Relaxed structures from a DFT study of the reaction WF5* → WF4* + F* (further dissociation; following WF6 → WF5* + F*; the grafted W is bonded to four Mo of the surface) on bare Mo(110)

They can include metastable forms and reference structures, such as a clean host or a free molecule. Learned potentials proposed many of the starting structures, and made any amorphous part.

A slab (F6Mo64W), relaxed in r2SCAN+rVV10 with the first 32 atoms held:
71
Lattice="10.8912 0 0 -3.6304 10.2683 0 0 0 22.5" pbc="T T F"
Mo 0.908 1.284 6
Mo 3.63 1.284 6
Mo 6.353 1.284 6
Mo 9.076 1.284 6
Mo 0 3.851 6
Mo 2.723 3.851 6
Mo 5.446 3.851 6
Mo 8.168 3.851 6
Mo -0.908 6.418 6
Mo 1.815 6.418 6
Mo 4.538 6.418 6
Mo 7.261 6.418 6
Mo -1.815 8.985 6
Mo 0.908 8.985 6
Mo 3.63 8.985 6
Mo 6.353 8.985 6
Mo 0 0 8.223
Mo 2.723 0 8.223
Mo 5.446 0 8.223
Mo 8.168 0 8.223
Mo -0.908 2.567 8.223
Mo 1.815 2.567 8.223
Mo 4.538 2.567 8.223
Mo 7.261 2.567 8.223
Mo -1.815 5.134 8.223
Mo 0.908 5.134 8.223
Mo 3.63 5.134 8.223
Mo 6.353 5.134 8.223
Mo -2.723 7.701 8.223
Mo 0 7.701 8.223
Mo 2.723 7.701 8.223
Mo 5.446 7.701 8.223
Mo 3.617 1.232 10.431
Mo 0.892 1.298 10.433
Mo 0.002 3.853 10.447
Mo -0.891 6.405 10.445
Mo 7.275 6.432 10.446
Mo 3.624 8.986 10.45
Mo 6.348 1.279 10.48
Mo 9.064 1.296 10.45
Mo 2.735 3.839 10.453
Mo 5.448 3.859 10.455
Mo 8.158 3.857 10.464
Mo 1.835 6.404 10.461
Mo 4.545 6.404 10.461
Mo -1.817 8.973 10.473
Mo 0.917 8.974 10.478
Mo 6.348 8.992 10.451
Mo -2.722 7.696 12.549
Mo 0.008 0.003 12.581
Mo 2.616 0.021 12.556
Mo 8.146 0.024 12.577
Mo -0.898 2.571 12.576
Mo 1.794 2.556 12.58
Mo 4.48 2.552 12.603
Mo -1.768 5.156 12.569
Mo 0.92 5.166 12.569
Mo 6.401 5.197 12.629
Mo 0.044 7.663 12.624
Mo 2.792 7.688 12.565
Mo 5.447 7.742 12.571
Mo 5.551 0.025 12.705
Mo 7.332 2.593 12.672
Mo 3.679 5.108 12.74
F 0.209 9.335 14.018
F 4.994 1.361 14.388
W 5.172 3.608 14.748
F 6.385 5.172 14.784
F 6.956 2.784 14.888
F 3.884 5.149 14.906
F 3.941 2.935 15.977

A slab (F6Mo64W), relaxed in r2SCAN+rVV10 with the first 32 atoms held:
71
Lattice="10.8912 0 0 -3.6304 10.2683 0 0 0 22.5" pbc="T T F"
Mo 0.908 1.284 6
Mo 3.63 1.284 6
Mo 6.353 1.284 6
Mo 9.076 1.284 6
Mo 0 3.851 6
Mo 2.723 3.851 6
Mo 5.446 3.851 6
Mo 8.168 3.851 6
Mo -0.908 6.418 6
Mo 1.815 6.418 6
Mo 4.538 6.418 6
Mo 7.261 6.418 6
Mo -1.815 8.985 6
Mo 0.908 8.985 6
Mo 3.63 8.985 6
Mo 6.353 8.985 6
Mo 0 0 8.223
Mo 2.723 0 8.223
Mo 5.446 0 8.223
Mo 8.168 0 8.223
Mo -0.908 2.567 8.223
Mo 1.815 2.567 8.223
Mo 4.538 2.567 8.223
Mo 7.261 2.567 8.223
Mo -1.815 5.134 8.223
Mo 0.908 5.134 8.223
Mo 3.63 5.134 8.223
Mo 6.353 5.134 8.223
Mo -2.723 7.701 8.223
Mo 0 7.701 8.223
Mo 2.723 7.701 8.223
Mo 5.446 7.701 8.223
Mo 3.609 1.244 10.444
Mo 0.892 1.293 10.439
Mo 5.447 3.852 10.429
Mo -0.888 6.403 10.449
Mo 7.286 6.448 10.436
Mo 3.635 8.983 10.449
Mo 6.344 1.29 10.463
Mo 9.054 1.299 10.463
Mo -0.001 3.85 10.451
Mo 2.738 3.836 10.462
Mo 8.152 3.865 10.464
Mo 1.834 6.4 10.461
Mo 4.558 6.402 10.458
Mo -1.809 8.982 10.478
Mo 0.919 8.973 10.473
Mo 6.344 8.999 10.451
Mo -2.719 7.715 12.543
Mo 2.639 0.028 12.577
Mo 8.135 0.007 12.578
Mo 4.486 2.493 12.623
Mo 1.772 2.556 12.572
Mo 9.982 2.563 12.569
Mo -1.758 5.145 12.576
Mo 0.91 5.161 12.576
Mo 6.424 5.211 12.641
Mo 2.799 7.638 12.572
Mo 0.038 7.663 12.63
Mo 5.436 7.754 12.578
Mo 1.872 10.189 12.596
Mo -3.621 10.267 12.584
Mo 7.209 2.609 12.7
Mo 3.69 5.083 12.715
F 0.293 9.438 14.046
W 5.447 3.831 14.685
F 4.345 2.194 14.8
F 6.578 5.441 14.83
F 7.063 2.697 14.879
F 3.835 4.964 14.897
F 5.442 3.814 16.597

A slab (F6Mo64W), relaxed in r2SCAN+rVV10 with the first 32 atoms held:
71
Lattice="10.8912 0 0 -3.6304 10.2683 0 0 0 22.5" pbc="T T F"
Mo 0.908 1.284 6
Mo 3.63 1.284 6
Mo 6.353 1.284 6
Mo 9.076 1.284 6
Mo 0 3.851 6
Mo 2.723 3.851 6
Mo 5.446 3.851 6
Mo 8.168 3.851 6
Mo -0.908 6.418 6
Mo 1.815 6.418 6
Mo 4.538 6.418 6
Mo 7.261 6.418 6
Mo -1.815 8.985 6
Mo 0.908 8.985 6
Mo 3.63 8.985 6
Mo 6.353 8.985 6
Mo 0 0 8.223
Mo 2.723 0 8.223
Mo 5.446 0 8.223
Mo 8.168 0 8.223
Mo -0.908 2.567 8.223
Mo 1.815 2.567 8.223
Mo 4.538 2.567 8.223
Mo 7.261 2.567 8.223
Mo -1.815 5.134 8.223
Mo 0.908 5.134 8.223
Mo 3.63 5.134 8.223
Mo 6.353 5.134 8.223
Mo -2.723 7.701 8.223
Mo 0 7.701 8.223
Mo 2.723 7.701 8.223
Mo 5.446 7.701 8.223
Mo 9.074 1.281 10.447
Mo 8.184 3.836 10.433
Mo 5.459 3.902 10.431
Mo -1.83 8.971 10.446
Mo 6.337 8.997 10.445
Mo 0.918 1.277 10.464
Mo 3.628 1.275 10.455
Mo 6.341 1.295 10.453
Mo 0.012 3.838 10.451
Mo 2.728 3.855 10.48
Mo -0.902 6.41 10.451
Mo 1.822 6.417 10.45
Mo 4.528 6.428 10.478
Mo 7.263 6.429 10.473
Mo 0.901 8.998 10.461
Mo 3.61 8.998 10.461
Mo -2.723 7.706 12.549
Mo 4.596 2.582 12.603
Mo 7.281 2.578 12.58
Mo 9.974 2.563 12.576
Mo 0.93 5.11 12.576
Mo 6.46 5.113 12.556
Mo 9.067 5.132 12.582
Mo -0.002 7.66 12.571
Mo 2.653 7.714 12.565
Mo 5.402 7.74 12.624
Mo -0.955 10.206 12.629
Mo 4.526 10.236 12.569
Mo 7.214 10.246 12.569
Mo 5.397 0.026 12.739
Mo 1.745 2.54 12.672
Mo 3.525 5.109 12.704
F 5.236 6.068 14.018
F 4.081 3.773 14.389
W 3.904 1.527 14.748
F -0.94 10.231 14.783
F 2.12 2.349 14.887
F 1.56 10.253 14.906
F 5.136 2.2 15.977

A slab (F6Mo64W), relaxed in r2SCAN+rVV10 with the first 32 atoms held:
71
Lattice="10.8912 0 0 -3.6304 10.2683 0 0 0 22.5" pbc="T T F"
Mo 0.908 1.284 6
Mo 3.63 1.284 6
Mo 6.353 1.284 6
Mo 9.076 1.284 6
Mo 0 3.851 6
Mo 2.723 3.851 6
Mo 5.446 3.851 6
Mo 8.168 3.851 6
Mo -0.908 6.418 6
Mo 1.815 6.418 6
Mo 4.538 6.418 6
Mo 7.261 6.418 6
Mo -1.815 8.985 6
Mo 0.908 8.985 6
Mo 3.63 8.985 6
Mo 6.353 8.985 6
Mo 0 0 8.223
Mo 2.723 0 8.223
Mo 5.446 0 8.223
Mo 8.168 0 8.223
Mo -0.908 2.567 8.223
Mo 1.815 2.567 8.223
Mo 4.538 2.567 8.223
Mo 7.261 2.567 8.223
Mo -1.815 5.134 8.223
Mo 0.908 5.134 8.223
Mo 3.63 5.134 8.223
Mo 6.353 5.134 8.223
Mo -2.723 7.701 8.223
Mo 0 7.701 8.223
Mo 2.723 7.701 8.223
Mo 5.446 7.701 8.223
Mo 3.601 1.25 10.444
Mo -0.004 3.854 10.449
Mo 5.446 3.853 10.429
Mo 7.281 6.451 10.436
Mo 0.922 8.973 10.438
Mo 6.333 8.998 10.449
Mo 0.893 1.29 10.472
Mo 6.334 1.293 10.462
Mo 9.053 1.295 10.462
Mo 2.731 3.844 10.463
Mo 8.147 3.864 10.458
Mo -0.891 6.414 10.45
Mo 1.837 6.402 10.463
Mo 4.557 6.407 10.463
Mo -1.82 8.99 10.479
Mo 3.63 8.983 10.451
Mo -2.712 7.71 12.544
Mo 8.192 0.014 12.576
Mo 10.842 0.023 12.631
Mo 4.487 2.493 12.623
Mo 1.722 2.594 12.595
Mo 9.899 2.619 12.572
Mo -1.762 5.144 12.578
Mo 0.925 5.105 12.578
Mo 6.401 5.228 12.639
Mo -0.003 7.71 12.583
Mo 2.721 7.698 12.571
Mo 5.438 7.76 12.575
Mo -0.852 10.199 12.576
Mo 1.819 10.223 12.573
Mo 7.193 2.605 12.714
Mo 3.685 5.102 12.699
F 1.541 0.853 14.045
W 5.427 3.846 14.684
F 4.238 2.271 14.8
F 6.564 5.452 14.829
F 7.034 2.71 14.898
F 3.815 4.989 14.876
F 5.409 3.837 16.597

A slab (F6Mo64W), relaxed in r2SCAN+rVV10 with the first 32 atoms held:
71
Lattice="10.8912 0 0 -3.6304 10.2683 0 0 0 22.5" pbc="T T F"
Mo 0.908 1.284 6
Mo 3.63 1.284 6
Mo 6.353 1.284 6
Mo 9.076 1.284 6
Mo 0 3.851 6
Mo 2.723 3.851 6
Mo 5.446 3.851 6
Mo 8.168 3.851 6
Mo -0.908 6.418 6
Mo 1.815 6.418 6
Mo 4.538 6.418 6
Mo 7.261 6.418 6
Mo -1.815 8.985 6
Mo 0.908 8.985 6
Mo 3.63 8.985 6
Mo 6.353 8.985 6
Mo 0 0 8.223
Mo 2.723 0 8.223
Mo 5.446 0 8.223
Mo 8.168 0 8.223
Mo -0.908 2.567 8.223
Mo 1.815 2.567 8.223
Mo 4.538 2.567 8.223
Mo 7.261 2.567 8.223
Mo -1.815 5.134 8.223
Mo 0.908 5.134 8.223
Mo 3.63 5.134 8.223
Mo 6.353 5.134 8.223
Mo -2.723 7.701 8.223
Mo 0 7.701 8.223
Mo 2.723 7.701 8.223
Mo 5.446 7.701 8.223
Mo 5.439 3.839 10.439
Mo 8.168 3.841 10.444
Mo 0.003 3.852 10.449
Mo 7.291 6.456 10.419
Mo 0.925 8.979 10.435
Mo 6.334 8.99 10.437
Mo 0.9 1.283 10.47
Mo 3.613 1.267 10.458
Mo 6.347 1.292 10.466
Mo 9.061 1.287 10.461
Mo 2.733 3.855 10.46
Mo -0.903 6.415 10.473
Mo 1.826 6.411 10.461
Mo 4.538 6.417 10.454
Mo -1.808 8.991 10.484
Mo 3.631 8.988 10.451
Mo 8.192 0.005 12.574
Mo 4.517 2.509 12.602
Mo 1.746 2.589 12.614
Mo 9.9 2.648 12.575
Mo 0.992 5.049 12.583
Mo -1.779 5.115 12.616
Mo 6.339 5.129 12.553
Mo 0.02 7.708 12.633
Mo 2.686 7.696 12.57
Mo 5.463 7.703 12.58
Mo 8.084 7.726 12.581
Mo -0.845 10.213 12.577
Mo 1.82 10.238 12.58
Mo 7.239 10.26 12.624
Mo 7.268 2.568 12.716
Mo 3.635 5.15 12.707
F 1.557 0.878 14.061
F -1.537 6.833 14.056
F 4.463 2.506 14.745
W 5.635 4.112 14.736
F 7.047 2.778 14.987
F 3.918 5.021 14.98
F 6.533 5.35 15.79

A slab (F6Mo64W), relaxed in r2SCAN+rVV10 with the first 32 atoms held:
71
Lattice="10.8912 0 0 -3.6304 10.2683 0 0 0 22.5" pbc="T T F"
Mo 0.908 1.284 6
Mo 3.63 1.284 6
Mo 6.353 1.284 6
Mo 9.076 1.284 6
Mo 0 3.851 6
Mo 2.723 3.851 6
Mo 5.446 3.851 6
Mo 8.168 3.851 6
Mo -0.908 6.418 6
Mo 1.815 6.418 6
Mo 4.538 6.418 6
Mo 7.261 6.418 6
Mo -1.815 8.985 6
Mo 0.908 8.985 6
Mo 3.63 8.985 6
Mo 6.353 8.985 6
Mo 0 0 8.223
Mo 2.723 0 8.223
Mo 5.446 0 8.223
Mo 8.168 0 8.223
Mo -0.908 2.567 8.223
Mo 1.815 2.567 8.223
Mo 4.538 2.567 8.223
Mo 7.261 2.567 8.223
Mo -1.815 5.134 8.223
Mo 0.908 5.134 8.223
Mo 3.63 5.134 8.223
Mo 6.353 5.134 8.223
Mo -2.723 7.701 8.223
Mo 0 7.701 8.223
Mo 2.723 7.701 8.223
Mo 5.446 7.701 8.223
Mo 3.597 1.249 10.418
Mo 6.348 1.287 10.446
Mo -0.002 3.853 10.448
Mo 5.449 3.862 10.441
Mo -0.894 6.413 10.438
Mo 0.918 8.975 10.439
Mo 3.627 8.979 10.446
Mo 0.898 1.296 10.476
Mo 9.06 1.298 10.452
Mo 2.718 3.856 10.455
Mo 8.151 3.857 10.46
Mo 1.832 6.408 10.459
Mo 4.54 6.413 10.471
Mo 7.268 6.44 10.458
Mo -1.833 8.986 10.492
Mo 6.339 8.993 10.473
Mo 5.427 0.004 12.582
Mo 8.131 0.055 12.564
Mo 1.768 2.579 12.609
Mo 4.53 2.584 12.55
Mo 9.911 2.595 12.568
Mo -1.792 5.148 12.582
Mo 0.915 5.104 12.571
Mo 6.381 5.193 12.604
Mo -2.636 7.658 12.582
Mo -0.023 7.721 12.588
Mo 2.753 7.703 12.575
Mo 5.397 7.769 12.609
Mo -0.817 10.231 12.587
Mo 10.797 0.07 12.675
Mo 7.248 2.565 12.733
Mo 3.614 5.136 12.702
F 1.54 0.801 14.065
F 7.01 8.528 14.067
W 5.244 3.617 14.73
F 6.381 5.249 14.745
F 6.966 2.719 14.992
F 3.815 4.938 14.968
F 4.345 2.372 15.775

A slab (F6Mo64W), relaxed in r2SCAN+rVV10 with the first 32 atoms held:
71
Lattice="10.8912 0 0 -3.6304 10.2683 0 0 0 22.5" pbc="T T F"
Mo 0.908 1.284 6
Mo 3.63 1.284 6
Mo 6.353 1.284 6
Mo 9.076 1.284 6
Mo 0 3.851 6
Mo 2.723 3.851 6
Mo 5.446 3.851 6
Mo 8.168 3.851 6
Mo -0.908 6.418 6
Mo 1.815 6.418 6
Mo 4.538 6.418 6
Mo 7.261 6.418 6
Mo -1.815 8.985 6
Mo 0.908 8.985 6
Mo 3.63 8.985 6
Mo 6.353 8.985 6
Mo 0 0 8.223
Mo 2.723 0 8.223
Mo 5.446 0 8.223
Mo 8.168 0 8.223
Mo -0.908 2.567 8.223
Mo 1.815 2.567 8.223
Mo 4.538 2.567 8.223
Mo 7.261 2.567 8.223
Mo -1.815 5.134 8.223
Mo 0.908 5.134 8.223
Mo 3.63 5.134 8.223
Mo 6.353 5.134 8.223
Mo -2.723 7.701 8.223
Mo 0 7.701 8.223
Mo 2.723 7.701 8.223
Mo 5.446 7.701 8.223
Mo 3.599 1.251 10.438
Mo 9.056 1.298 10.448
Mo 0.001 3.854 10.445
Mo 5.443 3.853 10.438
Mo -0.889 6.41 10.436
Mo 7.281 6.458 10.438
Mo 0.921 8.97 10.436
Mo 3.627 8.982 10.445
Mo 0.89 1.295 10.471
Mo 6.333 1.299 10.459
Mo 2.73 3.844 10.47
Mo 8.147 3.864 10.459
Mo 1.835 6.403 10.455
Mo 4.547 6.413 10.47
Mo -1.828 8.994 10.493
Mo 6.336 8.997 10.471
Mo 8.121 0.062 12.56
Mo 4.472 2.502 12.626
Mo 1.725 2.582 12.606
Mo 9.909 2.591 12.56
Mo -1.784 5.149 12.576
Mo 0.924 5.104 12.572
Mo 6.392 5.217 12.626
Mo -2.64 7.652 12.569
Mo -0.016 7.713 12.587
Mo 2.757 7.696 12.572
Mo 5.401 7.781 12.606
Mo -0.834 10.206 12.569
Mo 1.812 10.234 12.577
Mo 10.796 0.067 12.675
Mo 7.224 2.593 12.713
Mo 3.64 5.127 12.69
F 1.557 0.814 14.061
F 7.012 8.529 14.061
W 5.435 3.858 14.619
F 4.272 2.288 14.867
F 6.527 5.478 14.867
F 6.997 2.753 15.001
F 3.859 4.973 14.955

A slab (F6Mo64W), relaxed in r2SCAN+rVV10 with the first 32 atoms held:
71
Lattice="10.8912 0 0 -3.6304 10.2683 0 0 0 22.5" pbc="T T F"
Mo 0.908 1.284 6
Mo 3.63 1.284 6
Mo 6.353 1.284 6
Mo 9.076 1.284 6
Mo 0 3.851 6
Mo 2.723 3.851 6
Mo 5.446 3.851 6
Mo 8.168 3.851 6
Mo -0.908 6.418 6
Mo 1.815 6.418 6
Mo 4.538 6.418 6
Mo 7.261 6.418 6
Mo -1.815 8.985 6
Mo 0.908 8.985 6
Mo 3.63 8.985 6
Mo 6.353 8.985 6
Mo 0 0 8.223
Mo 2.723 0 8.223
Mo 5.446 0 8.223
Mo 8.168 0 8.223
Mo -0.908 2.567 8.223
Mo 1.815 2.567 8.223
Mo 4.538 2.567 8.223
Mo 7.261 2.567 8.223
Mo -1.815 5.134 8.223
Mo 0.908 5.134 8.223
Mo 3.63 5.134 8.223
Mo 6.353 5.134 8.223
Mo -2.723 7.701 8.223
Mo 0 7.701 8.223
Mo 2.723 7.701 8.223
Mo 5.446 7.701 8.223
Mo 5.436 3.842 10.441
Mo 0.004 3.855 10.446
Mo 8.163 3.854 10.446
Mo -0.895 6.411 10.438
Mo 7.282 6.46 10.418
Mo 0.917 8.974 10.438
Mo 3.627 8.986 10.448
Mo 0.895 1.294 10.473
Mo 3.612 1.27 10.458
Mo 6.342 1.298 10.46
Mo 9.057 1.294 10.452
Mo 2.727 3.85 10.471
Mo 1.83 6.405 10.459
Mo 4.531 6.42 10.455
Mo -1.823 9 10.492
Mo 6.338 8.99 10.476
Mo 8.118 0.058 12.569
Mo 4.492 2.521 12.602
Mo 1.736 2.59 12.609
Mo 9.919 2.584 12.564
Mo 0.916 5.105 12.576
Mo 6.333 5.134 12.551
Mo 9.066 5.15 12.582
Mo -2.658 7.628 12.587
Mo -0.026 7.717 12.588
Mo 2.754 7.703 12.572
Mo 5.42 7.742 12.609
Mo -0.838 10.2 12.583
Mo 1.809 10.242 12.582
Mo 10.794 0.066 12.675
Mo 7.263 2.578 12.733
Mo 3.619 5.152 12.701
F 1.558 0.816 14.068
F 7.018 8.548 14.065
F 4.446 2.511 14.744
W 5.603 4.129 14.732
F 7.021 2.8 14.992
F 3.878 5.028 14.97
F 6.469 5.381 15.793
